Relaxed structures from a DFT study of a free-standing 0.75 nm thick (100) film of IrAl (Pm-3m); 5 atomic layers, both faces Al-terminated

They can include metastable forms, forms that only their symmetry keeps from distorting, and reference structures, such as a clean host or a free molecule. Many lattices were held, and may come from another functional.

A film (3 Al and 2 Ir atoms), relaxed in PBEsol:
5
Lattice="2.994 0 0 0 2.994 0 0 0 21" pbc="T T F"
Al 1.497 1.497 7.434
Ir 0 0 8.909
Al 1.497 1.497 10.5
Ir 0 0 12.091
Al 1.497 1.497 13.566

A film (3 Al and 2 Ir atoms), relaxed in r2SCAN:
5
Lattice="2.994 0 0 0 2.994 0 0 0 21" pbc="T T F"
Al 1.497 1.497 7.456
Ir 0 0 8.923
Al 1.497 1.497 10.5
Ir 0 0 12.077
Al 1.497 1.497 13.544
